Relaxed structures: ScInTe2

The outermost plane of In on both faces of a (10-10) film of ScInTe2 was replaced by Ag, Au or Tl. The film has 36 atoms in its cell. They relaxed, at the in-plane lattice that an earlier step gave it.

A (10-10) film of ScInTe2, about 11 Å thick (on the ordered crystal's own axes), relaxed in PBEsol:
36
Lattice="4.1425 0 0 0 23.432 0 0 0 22.5669" pbc="T T F"
Te 2.071 14.7 6.318
In 2.071 19.819 6.66
Te 2.071 1.437 6.841
Sc 2.071 7.912 6.86
Te 0 9.639 7.283
In 0 3.23 7.818
Sc 0 15.808 7.883
Te 0 21.649 8.007
In 2.071 12.337 8.238
Te 2.071 5.963 8.658
Te 2.071 17.556 9.066
Sc 2.071 23.339 9.195
Sc 0 7.861 9.791
Te 0 14 10.029
Te 0 1.575 10.447
In 0 19.695 10.378
Te 2.071 9.542 10.842
In 2.071 3.905 11.283
Sc 2.071 15.621 11.283
Te 2.071 21.701 11.725
Te 0 6.236 12.12
In 0 11.548 12.189
Te 0 17.243 12.538
Sc 0 23.382 12.776
Sc 2.071 7.904 13.372
Te 2.071 13.686 13.501
Te 2.071 1.848 13.908
In 2.071 18.906 14.329
Te 0 9.594 14.559
In 0 4.581 14.749
Sc 0 15.435 14.684
Te 0 21.604 15.284
Te 2.071 6.373 15.726
Sc 2.071 23.33 15.707
In 2.071 11.424 15.907
Te 2.071 16.542 16.249

A (10-10) film of ScInTe2, about 11 Å thick (on the ordered crystal's own axes), with Ag for the outermost In, relaxed in PBEsol:
36
Lattice="4.1425 0 0 0 23.432 0 0 0 22.9317" pbc="T T F"
Te 2.071 14.582 6.458
Te 2.071 1.416 7.007
Sc 2.071 7.861 7.048
Te 0 9.589 7.452
In 0 3.184 7.962
Sc 0 15.758 7.97
Te 0 21.799 7.965
In 2.071 12.271 8.425
Ag 2.071 20.177 8.743
Te 2.071 5.848 8.796
Te 2.071 17.459 9.163
Sc 2.071 23.297 9.381
Sc 0 7.745 9.935
Te 0 14.019 10.18
Te 0 1.597 10.611
In 0 19.729 10.743
Te 2.071 9.461 10.933
In 2.071 3.905 11.466
Sc 2.071 15.621 11.466
Te 2.071 21.782 11.999
In 0 11.514 12.189
Te 0 6.214 12.321
Te 0 17.224 12.751
Sc 0 0.066 12.997
Sc 2.071 7.946 13.55
Te 2.071 13.784 13.769
Te 2.071 1.963 14.135
Ag 2.071 11.065 14.188
In 2.071 18.971 14.507
In 0 4.627 14.97
Te 0 9.443 14.966
Sc 0 15.484 14.962
Te 0 21.654 15.48
Te 2.071 6.395 15.924
Sc 2.071 23.381 15.884
Te 2.071 16.661 16.474

A (10-10) film of ScInTe2, about 11 Å thick (on the ordered crystal's own axes), with Au for the outermost In, relaxed in PBEsol:
36
Lattice="4.1425 0 0 0 23.432 0 0 0 22.9317" pbc="T T F"
Te 2.071 14.354 6.538
Te 2.071 1.187 6.651
Te 0 10.007 6.706
In 0 3.194 7.314
Te 0 21.691 7.72
Sc 0 15.62 8.023
Sc 2.071 9.012 8.217
In 2.071 12.068 8.328
Au 2.071 20.178 8.672
Te 2.071 6.16 8.812
Te 2.071 17.421 9.054
Sc 2.071 23.284 9.09
Te 0 1.763 10.076
Te 0 13.951 10.264
Sc 0 7.344 10.429
In 0 19.747 10.616
Te 2.071 9.312 11.079
In 2.071 3.905 11.466
Sc 2.071 15.621 11.466
Te 2.071 21.931 11.852
In 0 11.496 12.316
Sc 0 0.467 12.503
Te 0 17.291 12.667
Te 0 6.048 12.856
Sc 2.071 7.959 13.841
Te 2.071 13.822 13.878
Te 2.071 1.651 14.12
Au 2.071 11.065 14.26
In 2.071 19.175 14.604
Sc 2.071 22.23 14.715
Sc 0 15.623 14.909
Te 0 9.552 15.212
In 0 4.617 15.618
Te 0 21.235 16.225
Te 2.071 6.624 16.281
Te 2.071 16.889 16.394

A (10-10) film of ScInTe2, about 11 Å thick (on the ordered crystal's own axes), with Au for the outermost In, relaxed in r2SCAN:
36
Lattice="4.1425 0 0 0 23.432 0 0 0 22.9317" pbc="T T F"
Te 2.071 1.139 6.35
Te 2.071 14.291 6.373
Te 0 9.853 6.613
In 0 3.17 6.991
Te 0 21.584 7.55
Sc 0 15.552 7.909
Sc 2.071 9.009 8.229
In 2.071 12.034 8.187
Au 2.071 20.079 8.535
Sc 2.071 23.294 8.815
Te 2.071 6.178 8.852
Te 2.071 17.342 8.968
Te 0 1.757 9.875
Te 0 13.945 10.227
In 0 19.753 10.543
Sc 0 7.287 10.562
Te 2.071 9.285 11.146
In 2.071 3.905 11.466
Sc 2.071 15.621 11.466
Te 2.071 21.958 11.785
Sc 0 0.524 12.37
In 0 11.49 12.389
Te 0 17.298 12.705
Te 0 6.054 13.057
Te 2.071 13.901 13.964
Te 2.071 1.633 14.08
Sc 2.071 7.949 14.117
Au 2.071 11.164 14.397
In 2.071 19.209 14.745
Sc 2.071 22.233 14.703
Sc 0 15.69 15.023
Te 0 9.659 15.381
In 0 4.641 15.94
Te 0 21.39 16.319
Te 2.071 6.672 16.582
Te 2.071 16.952 16.559

A (10-10) film of ScInTe2, about 11 Å thick (on the ordered crystal's own axes), with Tl for the outermost In, relaxed in PBEsol:
36
Lattice="4.1425 0 0 0 23.432 0 0 0 22.9317" pbc="T T F"
Te 2.071 14.668 6.506
Tl 2.071 19.796 6.784
Te 2.071 1.467 7.032
Sc 2.071 7.928 7.035
Te 0 9.654 7.466
In 0 3.243 8.031
Sc 0 15.771 8.075
Te 0 21.682 8.177
In 2.071 12.313 8.446
Te 2.071 5.985 8.841
Te 2.071 17.532 9.234
Sc 2.071 23.339 9.372
Sc 0 7.881 9.973
Te 0 13.981 10.232
In 0 19.701 10.518
Te 0 1.567 10.641
Te 2.071 9.558 11.035
In 2.071 3.905 11.466
Sc 2.071 15.621 11.466
Te 2.071 21.685 11.896
Te 0 6.244 12.291
In 0 11.542 12.414
Te 0 17.262 12.699
Sc 0 23.362 12.959
Sc 2.071 7.904 13.559
Te 2.071 13.711 13.697
Te 2.071 1.826 14.091
In 2.071 18.93 14.486
Te 0 9.561 14.755
In 0 4.568 14.901
Sc 0 15.471 14.856
Te 0 21.589 15.465
Te 2.071 6.344 15.899
Sc 2.071 23.315 15.896
Tl 2.071 11.447 16.148
Te 2.071 16.575 16.425
